Relaxed surfaces of LiRh7O12 (R3)

Miller indices refer to the conventional cell with roughly a = 5.1 Å, c = 27.6 Å. A slab's termination, or an adsorbate's site, needn't be the most stable one. Unless it was free, the lattice is the bulk crystal's, which may come from another functional.

A (10-14) slab (4 Li, 48 O and 28 Rh atoms), relaxed in RPBE with the first 40 atoms held:
80
Lattice="5.1957 0 0 0 22.2152 0 0 0 20.546" pbc="T T F"
O 0.749 0.841 5.986
O 1.775 3.597 6.028
O 1.851 9.171 6.012
O 0.749 11.949 5.986
O 1.775 14.704 6.028
O 1.851 20.278 6.012
O 0.69 6.458 6.065
O 0.69 17.565 6.065
Rh 0.102 2.741 6.414
Li 2.479 5.707 6.351
Rh 0.06 8.275 6.425
Rh 2.512 11.059 6.405
Rh 0.102 13.849 6.414
Li 2.479 16.814 6.351
Rh 0.06 19.383 6.425
Rh 2.512 22.167 6.405
O 3.602 1.593 7.087
O 4.235 4.333 7.055
O 3.656 7.16 7.092
O 4.169 9.922 7.114
O 3.602 12.701 7.087
O 4.235 15.44 7.055
O 3.656 18.268 7.092
O 4.169 21.029 7.114
Rh 0 0.413 7.846
Rh 2.598 3.303 7.774
Rh 0 11.521 7.846
Rh 2.598 14.41 7.774
Rh 0 5.922 7.875
Rh 2.598 8.689 7.882
Rh 0 17.03 7.875
Rh 2.598 19.796 7.882
O 0.79 7.836 8.206
O 1.774 10.621 8.248
O 0.79 18.944 8.206
O 1.774 21.729 8.248
O 0.83 2.312 8.278
O 1.799 5.066 8.339
O 0.83 13.419 8.278
O 1.799 16.173 8.339
O 4.412 0.49 9.74
O 3.417 3.265 9.725
O 4.32 6.022 9.718
O 3.382 8.841 9.73
O 4.412 11.597 9.74
O 3.417 14.372 9.725
O 4.32 17.13 9.718
O 3.382 19.949 9.73
Li 0.047 8.156 10.001
Li 0.047 19.264 10.001
Rh 0.03 2.383 10.175
Rh 2.586 5.117 10.2
Rh 2.593 10.668 10.184
Rh 0.03 13.49 10.175
Rh 2.586 16.225 10.2
Rh 2.593 21.776 10.184
O 1.619 6.71 10.937
O 1.077 9.538 10.927
O 1.619 17.818 10.937
O 1.077 20.646 10.927
O 1.609 1.218 10.95
O 0.998 4.006 10.989
O 1.609 12.325 10.95
O 0.998 15.114 10.989
Rh 5.152 0.006 11.605
Rh 2.716 2.819 11.617
Rh 5.104 5.735 11.565
Rh 2.728 8.281 11.573
Rh 5.152 11.114 11.605
Rh 2.716 13.926 11.617
Rh 5.104 16.842 11.565
Rh 2.728 19.389 11.573
O 4.444 1.895 12.003
O 3.43 4.682 12.027
O 3.431 10.187 11.988
O 4.444 13.003 12.003
O 3.43 15.789 12.027
O 3.431 21.294 11.988
O 4.21 7.301 12.232
O 4.21 18.409 12.232

A (10-14) slab (4 Li, 48 O and 28 Rh atoms), relaxed in RPBE with the first 40 atoms held:
80
Lattice="5.1957 0 0 0 22.2152 0 0 0 20.546" pbc="T T F"
O 4.216 7.288 5.807
O 4.216 18.396 5.807
O 3.433 4.671 6.033
O 3.433 15.778 6.033
O 4.421 1.878 6.056
O 3.422 10.181 6.066
O 4.421 12.985 6.056
O 3.422 21.289 6.066
Rh 2.694 2.814 6.442
Rh 5.15 11.097 6.443
Rh 2.694 13.922 6.442
Rh 5.15 22.204 6.443
Rh 5.12 5.717 6.471
Rh 2.718 8.262 6.457
Rh 5.12 16.825 6.471
Rh 2.718 19.369 6.457
O 1.595 1.216 7.105
O 0.991 3.992 7.077
O 1.63 6.695 7.106
O 1.086 9.535 7.124
O 1.595 12.324 7.105
O 0.991 15.099 7.077
O 1.63 17.802 7.106
O 1.086 20.643 7.124
Rh 0 2.357 7.883
Rh 2.598 5.109 7.867
Rh 2.598 10.68 7.877
Rh 0 13.464 7.883
Rh 2.598 16.217 7.867
Rh 2.598 21.787 7.877
Li 0 8.171 8.05
Li 0 19.279 8.05
O 4.437 0.463 8.318
O 3.385 3.229 8.339
O 4.359 5.966 8.305
O 3.34 8.834 8.286
O 4.437 11.571 8.318
O 3.385 14.337 8.339
O 4.359 17.073 8.305
O 3.34 19.941 8.286
O 1.794 5.066 9.712
O 1.794 16.174 9.712
O 0.831 2.286 9.772
O 0.799 7.818 9.845
O 1.758 10.587 9.773
O 0.831 13.393 9.772
O 0.799 18.926 9.845
O 1.758 21.694 9.773
Rh 5.189 0.397 10.205
Rh 0.015 5.901 10.183
Rh 2.593 8.684 10.188
Rh 5.189 11.504 10.205
Rh 0.015 17.009 10.183
Rh 2.593 19.791 10.188
Rh 2.606 3.293 10.289
Rh 2.606 14.4 10.289
O 4.163 9.907 10.943
O 4.163 21.015 10.943
O 3.602 1.581 10.967
O 4.245 4.319 11.002
O 3.66 7.15 10.969
O 3.602 12.688 10.967
O 4.245 15.426 11.002
O 3.66 18.258 10.969
Rh 0.109 2.725 11.641
Rh 0.059 8.259 11.627
Rh 2.503 11.049 11.64
Rh 0.109 13.833 11.641
Rh 0.059 19.367 11.627
Rh 2.503 22.157 11.64
Li 2.487 5.704 11.709
Li 2.487 16.812 11.709
O 1.779 3.581 12.031
O 0.697 6.444 11.992
O 1.844 9.164 12.046
O 1.779 14.689 12.031
O 0.697 17.551 11.992
O 1.844 20.272 12.046
O 0.746 0.824 12.064
O 0.746 11.931 12.064

A (10-14) slab with OH added as an adsorbate (1 H, 4 Li, 49 O and 28 Rh atoms), relaxed in RPBE with the first 40 atoms held:
82
Lattice="5.1957 0 0 0 22.2152 0 0 0 20.546" pbc="T T F"
O 0.749 0.841 5.986
O 1.775 3.597 6.028
O 1.851 9.171 6.012
O 0.749 11.949 5.986
O 1.775 14.704 6.028
O 1.851 20.278 6.012
O 0.69 6.458 6.065
O 0.69 17.565 6.065
Rh 0.102 2.741 6.414
Li 2.479 5.707 6.351
Rh 0.06 8.275 6.425
Rh 2.512 11.059 6.405
Rh 0.102 13.849 6.414
Li 2.479 16.814 6.351
Rh 0.06 19.383 6.425
Rh 2.512 22.167 6.405
O 3.602 1.593 7.087
O 4.235 4.333 7.055
O 3.656 7.16 7.092
O 4.169 9.922 7.114
O 3.602 12.701 7.087
O 4.235 15.44 7.055
O 3.656 18.268 7.092
O 4.169 21.029 7.114
Rh 0 0.413 7.846
Rh 2.598 3.303 7.774
Rh 0 11.521 7.846
Rh 2.598 14.41 7.774
Rh 0 5.922 7.875
Rh 2.598 8.689 7.882
Rh 0 17.03 7.875
Rh 2.598 19.796 7.882
O 0.79 7.836 8.206
O 1.774 10.621 8.248
O 0.79 18.944 8.206
O 1.774 21.729 8.248
O 0.83 2.312 8.278
O 1.799 5.066 8.339
O 0.83 13.419 8.278
O 1.799 16.173 8.339
O 4.409 0.498 9.74
O 3.394 3.212 9.709
O 4.306 5.965 9.725
O 3.383 8.836 9.729
O 4.413 11.598 9.741
O 3.416 14.375 9.727
O 4.319 17.136 9.717
O 3.374 19.965 9.733
Li 0.054 8.161 9.998
Li 0.046 19.281 10.001
Rh 0.002 2.392 10.171
Rh 2.576 5.046 10.217
Rh 2.592 10.667 10.184
Rh 0.03 13.492 10.176
Rh 2.585 16.23 10.2
Rh 2.59 21.795 10.189
O 1.631 6.686 10.919
O 1.077 9.534 10.927
O 1.618 17.825 10.939
O 1.071 20.669 10.931
O 1.602 1.251 10.955
O 0.954 4.004 11.01
O 1.609 12.325 10.95
O 0.997 15.117 10.99
Rh 5.145 0.03 11.601
Rh 5.107 5.749 11.575
Rh 2.731 8.277 11.566
Rh 5.151 11.112 11.605
Rh 2.716 13.928 11.617
Rh 5.103 16.851 11.562
Rh 2.729 19.403 11.575
Rh 2.658 2.857 11.71
O 4.442 1.942 11.989
O 3.422 4.722 12.033
O 3.428 10.187 11.985
O 4.443 13.003 12.001
O 3.431 15.793 12.024
O 3.432 21.307 11.986
O 4.232 7.322 12.219
O 4.211 18.417 12.227
H 1.148 2.484 13.526
O 2.126 2.517 13.536

A (10-14) slab with OH added as an adsorbate (1 H, 4 Li, 49 O and 28 Rh atoms), relaxed in RPBE with the first 40 atoms held:
82
Lattice="5.1957 0 0 0 22.2152 0 0 0 20.546" pbc="T T F"
O 4.216 7.288 5.807
O 4.216 18.396 5.807
O 3.433 4.671 6.033
O 3.433 15.778 6.033
O 4.421 1.878 6.056
O 3.422 10.181 6.066
O 4.421 12.985 6.056
O 3.422 21.289 6.066
Rh 2.694 2.814 6.442
Rh 5.15 11.097 6.443
Rh 2.694 13.922 6.442
Rh 5.15 22.204 6.443
Rh 5.12 5.717 6.471
Rh 2.718 8.262 6.457
Rh 5.12 16.825 6.471
Rh 2.718 19.369 6.457
O 1.595 1.216 7.105
O 0.991 3.992 7.077
O 1.63 6.695 7.106
O 1.086 9.535 7.124
O 1.595 12.324 7.105
O 0.991 15.099 7.077
O 1.63 17.802 7.106
O 1.086 20.643 7.124
Rh 0 2.357 7.883
Rh 2.598 5.109 7.867
Rh 2.598 10.68 7.877
Rh 0 13.464 7.883
Rh 2.598 16.217 7.867
Rh 2.598 21.787 7.877
Li 0 8.171 8.05
Li 0 19.279 8.05
O 4.437 0.463 8.318
O 3.385 3.229 8.339
O 4.359 5.966 8.305
O 3.34 8.834 8.286
O 4.437 11.571 8.318
O 3.385 14.337 8.339
O 4.359 17.073 8.305
O 3.34 19.941 8.286
O 1.799 5.075 9.714
O 1.792 16.167 9.711
O 0.831 2.288 9.772
O 1.783 10.622 9.79
O 0.821 13.391 9.775
O 0.799 18.924 9.845
O 1.758 21.695 9.773
O 0.805 7.842 9.852
Rh 5.189 0.398 10.206
Rh 0.021 5.91 10.181
Rh 2.6 8.731 10.191
Rh 0.009 11.497 10.212
Rh 0.013 17.006 10.182
Rh 2.593 19.791 10.189
Rh 2.608 3.297 10.289
Rh 2.592 14.392 10.29
O 4.163 21.016 10.944
O 3.603 1.583 10.967
O 4.247 4.327 10.999
O 3.673 7.172 10.965
O 4.183 9.913 10.974
O 3.567 12.66 10.955
O 4.235 15.425 11.004
O 3.658 18.256 10.969
Rh 0.111 2.732 11.64
Rh 0.062 8.261 11.64
Rh 0.089 13.828 11.634
Rh 0.059 19.365 11.628
Rh 2.502 22.159 11.639
Li 2.495 5.718 11.705
Li 2.491 16.806 11.722
Rh 2.538 11.072 11.762
O 1.781 3.585 12.029
O 0.691 6.439 11.996
O 1.82 9.199 12.001
O 1.754 14.685 12.021
O 0.694 17.55 11.99
O 1.842 20.273 12.043
O 0.746 0.828 12.063
O 0.722 11.923 12.069
H 4.074 11.275 13.607
O 3.11 11.443 13.577

A (10-14) slab with O2H added as an adsorbate (1 H, 4 Li, 50 O and 28 Rh atoms), relaxed in RPBE with the first 40 atoms held:
83
Lattice="5.1957 0 0 0 22.2152 0 0 0 20.546" pbc="T T F"
O 0.749 0.841 5.986
O 1.775 3.597 6.028
O 1.851 9.171 6.012
O 0.749 11.949 5.986
O 1.775 14.704 6.028
O 1.851 20.278 6.012
O 0.69 6.458 6.065
O 0.69 17.565 6.065
Rh 0.102 2.741 6.414
Li 2.479 5.707 6.351
Rh 0.06 8.275 6.425
Rh 2.512 11.059 6.405
Rh 0.102 13.849 6.414
Li 2.479 16.814 6.351
Rh 0.06 19.383 6.425
Rh 2.512 22.167 6.405
O 3.602 1.593 7.087
O 4.235 4.333 7.055
O 3.656 7.16 7.092
O 4.169 9.922 7.114
O 3.602 12.701 7.087
O 4.235 15.44 7.055
O 3.656 18.268 7.092
O 4.169 21.029 7.114
Rh 0 0.413 7.846
Rh 2.598 3.303 7.774
Rh 0 11.521 7.846
Rh 2.598 14.41 7.774
Rh 0 5.922 7.875
Rh 2.598 8.689 7.882
Rh 0 17.03 7.875
Rh 2.598 19.796 7.882
O 0.79 7.836 8.206
O 1.774 10.621 8.248
O 0.79 18.944 8.206
O 1.774 21.729 8.248
O 0.83 2.312 8.278
O 1.799 5.066 8.339
O 0.83 13.419 8.278
O 1.799 16.173 8.339
O 4.406 0.464 9.733
O 3.376 3.246 9.714
O 4.302 5.978 9.734
O 3.374 8.829 9.733
O 4.411 11.596 9.741
O 3.415 14.376 9.728
O 4.324 17.125 9.718
O 3.403 19.945 9.735
Li 0.04 8.132 10.008
Li 0.085 19.301 10.023
Rh 5.161 2.395 10.137
Rh 2.561 5.05 10.236
Rh 2.59 10.662 10.185
Rh 0.03 13.491 10.178
Rh 2.587 16.234 10.2
Rh 2.638 21.766 10.174
O 1.618 1.22 10.82
O 1.073 9.528 10.924
O 1.628 17.848 10.92
O 0.954 3.977 11.003
O 1.603 6.668 10.955
O 1.608 12.325 10.952
O 1.001 15.117 10.993
O 1.108 20.681 10.971
Rh 0.07 0.118 11.649
Rh 5.075 5.708 11.587
Rh 2.714 8.261 11.57
Rh 5.148 11.105 11.603
Rh 2.718 13.931 11.616
Rh 5.112 16.858 11.565
Rh 2.739 19.417 11.581
Rh 2.612 2.689 11.731
O 4.435 1.933 11.957
O 3.41 4.643 12.014
O 3.427 10.173 11.982
O 4.443 12.999 12.001
O 3.436 15.801 12.019
O 3.466 21.373 12.025
O 4.195 7.283 12.234
O 4.217 18.422 12.231
H 2.292 0.094 13.088
O 1.464 0.581 13.396
O 1.896 2.007 13.433
